Relaxed surfaces of Ti4Ni2O (Fd-3m)

Miller indices refer to the conventional cell with roughly a = 11.3 Å. A slab's termination, or an adsorbate's site, needn't be the most stable one. Unless it was free, the lattice is the bulk crystal's, which may come from another functional.

A (111) slab (16 Ni, 8 O and 32 Ti atoms, net moment 8.4 μB), relaxed in RPBE with the first 28 atoms held:
56
Lattice="8.0799 0 0 -4.0399 6.9974 0 0 0 26.3711" pbc="T T F"
Ni -0.644 1.96 6.203
Ni 4.684 1.96 6.203
Ni 2.02 6.575 6.203
Ti 2.02 1.775 6.266
Ti 0.527 4.361 6.266
Ti 3.513 4.361 6.266
Ni -2.02 5.831 6.79
Ti 4.049 0.005 7.513
Ti 8.071 0.005 7.513
O 2.02 3.499 7.472
Ti 6.06 3.489 7.513
Ni 6.06 1.166 8.476
Ti 0.533 2.64 8.734
Ti 3.507 2.64 8.734
Ti 2.02 5.216 8.734
Ni 2.02 0.447 8.885
Ni -0.623 5.024 8.885
Ni 4.663 5.024 8.885
Ti 4.585 0.315 10.415
Ti 7.535 0.315 10.415
Ti 6.06 2.869 10.415
O 0 2.332 10.794
O 4.04 2.332 10.794
Ti -2.02 5.831 10.794
O 2.02 5.831 10.794
Ti 2.02 1.796 11.174
Ti 0.545 4.35 11.174
Ti 3.495 4.35 11.174
Ni -2.02 4.225 12.689
Ni -3.411 6.634 12.689
Ni -0.629 6.634 12.689
Ti -0.535 2.024 12.836
Ti 4.575 2.024 12.836
Ti 2.02 6.448 12.836
Ni 2.02 3.499 13.186
Ti 2.02 1.167 14.101
O 6.06 1.166 14.086
Ti 0 4.665 14.101
Ti 4.039 4.665 14.101
Ni -2.02 5.831 15.015
Ti 4.555 0.297 15.318
Ti 7.565 0.297 15.318
Ti 6.06 2.904 15.318
Ni 0.695 2.734 15.535
Ni 3.344 2.734 15.535
Ni 2.02 5.028 15.535
Ti 2.02 0.51 17.024
Ti -0.568 4.993 17.024
Ti 4.608 4.993 17.024
O -2.02 3.524 17.477
Ti 2.02 3.499 17.529
O -4.018 6.985 17.477
O -0.022 6.985 17.477
Ti -0.555 2.012 17.559
Ti 4.595 2.012 17.559
Ti 2.02 6.472 17.559

A (111) slab with Cl added as an adsorbate (1 Cl, 16 Ni, 8 O and 32 Ti atoms, net moment 9.8 μB), relaxed in RPBE with the first 28 atoms held:
57
Lattice="8.0799 0 0 -4.0399 6.9974 0 0 0 26.3711" pbc="T T F"
Ni -0.644 1.96 6.203
Ni 4.684 1.96 6.203
Ni 2.02 6.575 6.203
Ti 2.02 1.775 6.266
Ti 0.527 4.361 6.266
Ti 3.513 4.361 6.266
Ni -2.02 5.831 6.79
Ti 4.049 0.005 7.513
Ti 8.071 0.005 7.513
O 2.02 3.499 7.472
Ti 6.06 3.489 7.513
Ni 6.06 1.166 8.476
Ti 0.533 2.64 8.734
Ti 3.507 2.64 8.734
Ti 2.02 5.216 8.734
Ni 2.02 0.447 8.885
Ni -0.623 5.024 8.885
Ni 4.663 5.024 8.885
Ti 4.585 0.315 10.415
Ti 7.535 0.315 10.415
Ti 6.06 2.869 10.415
O 0 2.332 10.794
O 4.04 2.332 10.794
Ti -2.02 5.831 10.794
O 2.02 5.831 10.794
Ti 2.02 1.796 11.174
Ti 0.545 4.35 11.174
Ti 3.495 4.35 11.174
Ni -2.02 4.205 12.684
Ni -3.428 6.644 12.684
Ni -0.612 6.644 12.684
Ti -0.538 2.022 12.835
Ti 4.578 2.022 12.835
Ti 2.02 6.452 12.835
Ni 2.02 3.499 13.221
Ti 2.02 1.161 14.095
O 6.06 1.166 14.097
Ti -0.005 4.668 14.095
Ti 4.044 4.667 14.095
Ni -2.02 5.831 15.002
Ti 4.567 0.304 15.34
Ti 7.553 0.304 15.34
Ti 6.06 2.89 15.34
Ni 0.692 2.732 15.506
Ni 3.348 2.732 15.507
Ni 2.02 5.032 15.506
Ti 2.02 0.523 16.997
Ti -0.557 4.987 16.996
Ti 4.597 4.987 16.997
O -2.02 3.553 17.445
O -3.993 6.97 17.445
O -0.047 6.97 17.445
Ti 2.02 3.499 17.478
Ti -0.552 2.014 17.631
Ti 4.592 2.014 17.633
Ti 2.019 6.468 17.631
Cl 6.062 1.165 19.621

A (111) slab with Cl added as an adsorbate (1 Cl, 16 Ni, 8 O and 32 Ti atoms, net moment 8 μB), relaxed in RPBE with the first 28 atoms held:
57
Lattice="8.0799 0 0 -4.0399 6.9974 0 0 0 26.3711" pbc="T T F"
Ni -0.644 1.96 6.203
Ni 4.684 1.96 6.203
Ni 2.02 6.575 6.203
Ti 2.02 1.775 6.266
Ti 0.527 4.361 6.266
Ti 3.513 4.361 6.266
Ni -2.02 5.831 6.79
Ti 4.049 0.005 7.513
Ti 8.071 0.005 7.513
O 2.02 3.499 7.472
Ti 6.06 3.489 7.513
Ni 6.06 1.166 8.476
Ti 0.533 2.64 8.734
Ti 3.507 2.64 8.734
Ti 2.02 5.216 8.734
Ni 2.02 0.447 8.885
Ni -0.623 5.024 8.885
Ni 4.663 5.024 8.885
Ti 4.585 0.315 10.415
Ti 7.535 0.315 10.415
Ti 6.06 2.869 10.415
O 0 2.332 10.794
O 4.04 2.332 10.794
Ti -2.02 5.831 10.794
O 2.02 5.831 10.794
Ti 2.02 1.796 11.174
Ti 0.545 4.35 11.174
Ti 3.495 4.35 11.174
Ni -2.02 4.218 12.688
Ni -3.417 6.636 12.691
Ni -0.623 6.636 12.691
Ti -0.533 2.023 12.833
Ti 4.573 2.023 12.833
Ti 2.02 6.445 12.837
Ni 2.02 3.496 13.187
Ti 2.02 1.167 14.111
O 6.06 1.168 14.088
Ti 0.001 4.66 14.106
Ti 4.039 4.66 14.106
Ni -2.02 5.821 14.974
Ti 4.557 0.299 15.32
Ti 7.562 0.299 15.32
Ti 6.06 2.903 15.311
Ni 2.02 5.04 15.519
Ni 0.707 2.742 15.553
Ni 3.333 2.742 15.553
Ti 2.02 0.452 17.007
Ti -0.569 4.981 17.026
Ti 4.609 4.981 17.026
O -2.02 3.528 17.469
O -0.005 6.971 17.466
O 4.045 6.971 17.466
Ti -0.582 1.997 17.551
Ti 4.622 1.997 17.551
Ti 2.02 3.573 17.563
Ti 2.02 6.455 17.555
Cl 2.02 1.855 19.295
